Relaxed surfaces of BaO4B5 (Pmn21)

Miller indices refer to the conventional cell with roughly a = 21.4 Å, b = 4.3 Å, c = 4.2 Å. A slab's termination, or an adsorbate's site, needn't be the most stable one. Unless it was free, the lattice is the bulk crystal's, which may come from another functional.

A (100) slab (20 B, 4 Ba and 16 O atoms), relaxed in r2SCAN with the first 21 atoms held:
40
Lattice="4.264 0 0 0 4.3647 0 0 0 35.541" pbc="T T F"
Ba 0.193 3.16 12.817
O 2.569 1.19 13.1
B 2.124 0.75 14.412
O 0.699 0.987 14.534
O 2.44 3.727 14.596
O 2.841 1.592 15.473
B 0.101 1.416 15.749
B 2.234 2.949 15.778
O 0.709 2.773 16.054
O 0.308 0.638 16.93
O 2.831 3.377 16.992
B 4.256 3.615 17.114
O 0.437 3.175 18.427
Ba 2.325 1.204 18.709
B 0.263 3.334 19.838
B 0.271 0.271 21.027
B 0.264 2.048 21.027
B 1.528 3.333 21.027
B 3.244 3.325 21.027
B 0.263 3.334 22.216
Ba 2.325 1.204 23.344
O 2.259 0.805 7.872
Ba 0.252 3.257 8.338
B 2.332 0.943 9.261
B 1.08 0.985 10.528
B 3.62 0.981 10.476
B 2.355 2.264 10.47
B 2.36 4.049 10.537
B 2.371 0.998 11.696
O 0.459 3.201 23.628
B 0.004 3.611 24.953
O 2.849 3.333 25.061
O 0.291 0.645 25.15
O 0.734 2.771 26
B 0.126 1.441 26.347
B 2.249 2.946 26.3
O 2.862 1.602 26.651
B 2.04 0.636 27.301
O 2.512 3.759 27.422
O 0.756 0.972 27.515

A (101) slab (60 B, 12 Ba and 48 O atoms), relaxed in r2SCAN with the first 40 atoms held:
120
Lattice="4.3647 0 0 0 21.4812 0 0 0 27.8967" pbc="T T F"
B 1.416 5.124 12.131
B 3.325 10.52 12.079
B 2.949 15.865 12.131
B 1.04 21.26 12.079
B 3.615 6.484 12.294
B 0.75 17.225 12.294
O 0.987 3.815 12.475
O 3.377 14.556 12.475
O 0.638 6.241 12.568
O 3.727 16.982 12.568
O 2.773 5.303 12.787
O 1.592 16.043 12.787
O 3.175 7.683 12.991
O 1.19 18.423 12.991
B 3.334 9.1 13.101
B 1.031 19.84 13.101
B 0.271 10.264 13.345
B 2.048 10.265 13.337
B 2.317 21.006 13.337
B 4.093 21.004 13.345
B 1.031 0.69 13.573
B 3.334 11.431 13.573
B 0.75 3.413 13.848
B 3.615 14.154 13.848
O 1.19 2.038 14.023
O 3.175 12.779 14.023
O 3.727 3.53 14.194
B 2.949 4.73 14.226
O 0.638 14.271 14.194
B 1.416 15.47 14.226
B 3.333 10.014 14.577
B 1.032 20.755 14.577
O 1.592 4.31 14.761
O 2.773 15.051 14.761
Ba 1.204 7.585 14.897
Ba 3.16 18.325 14.897
O 3.377 5.801 15.053
O 0.987 16.542 15.053
Ba 3.16 1.387 15.818
Ba 1.204 12.127 15.818
O 2.803 6.278 7.816
O 1.561 17.019 7.816
B 1.455 6.041 8.007
O 0.628 7.151 8.031
B 2.91 16.782 8.007
O 3.737 17.892 8.031
B 1.04 0.539 8.115
B 3.628 7.321 8.133
B 3.324 11.279 8.115
B 0.737 18.062 8.133
O 1.083 4.773 8.272
O 3.282 15.514 8.272
O 3.133 8.461 8.663
O 1.232 19.201 8.663
B 3.328 9.847 8.905
B 1.037 20.588 8.905
B 2.35 0.323 9.147
B 4.075 0.313 9.145
B 0.29 11.054 9.145
B 2.014 11.064 9.147
B 1.048 1.561 9.381
B 3.316 12.301 9.381
B 0.763 4.197 9.524
B 3.602 14.938 9.524
O 1.167 2.878 9.813
O 3.198 13.619 9.813
O 3.739 4.364 9.901
O 0.626 15.105 9.901
B 1.035 0.077 10.336
B 2.995 5.365 10.344
B 3.33 10.818 10.336
B 1.37 16.106 10.344
O 1.624 5.123 10.593
O 2.741 15.864 10.593
O 3.407 6.588 10.821
Ba 1.221 8.526 10.776
O 0.958 17.328 10.821
Ba 3.144 19.266 10.776
Ba 3.16 2.203 11.659
Ba 1.205 12.944 11.659
B 3.287 9.631 16.272
B 1.078 20.372 16.272
B 1.459 4.247 16.402
B 2.905 14.988 16.402
B 3.573 5.547 16.489
B 0.792 16.287 16.489
O 0.985 2.922 16.76
O 0.622 5.361 16.756
O 3.38 13.663 16.76
O 3.743 16.101 16.756
O 2.782 4.423 16.882
O 1.583 15.164 16.882
O 3.131 6.771 17.202
O 1.233 17.512 17.202
B 3.284 8.166 17.316
B 1.081 18.906 17.316
B 1.995 9.345 17.511
B 0.217 9.351 17.524
B 2.369 20.086 17.511
B 4.148 20.092 17.524
B 3.268 10.538 17.756
B 1.097 21.278 17.756
B 0.862 2.557 18.183
B 3.503 13.298 18.183
O 1.28 1.104 18.311
O 3.085 11.844 18.311
O 3.816 2.554 18.608
O 0.549 13.294 18.608
B 3.276 9.114 18.753
B 1.088 19.855 18.753
B 3.024 3.642 19.05
B 1.341 14.383 19.05
O 1.649 3.345 19.096
O 2.716 14.086 19.096
Ba 1.241 6.149 19.15
Ba 3.124 16.89 19.15
O 3.456 4.764 19.632
O 0.909 15.505 19.632
Ba 3.298 0.282 19.807
Ba 1.067 11.022 19.807
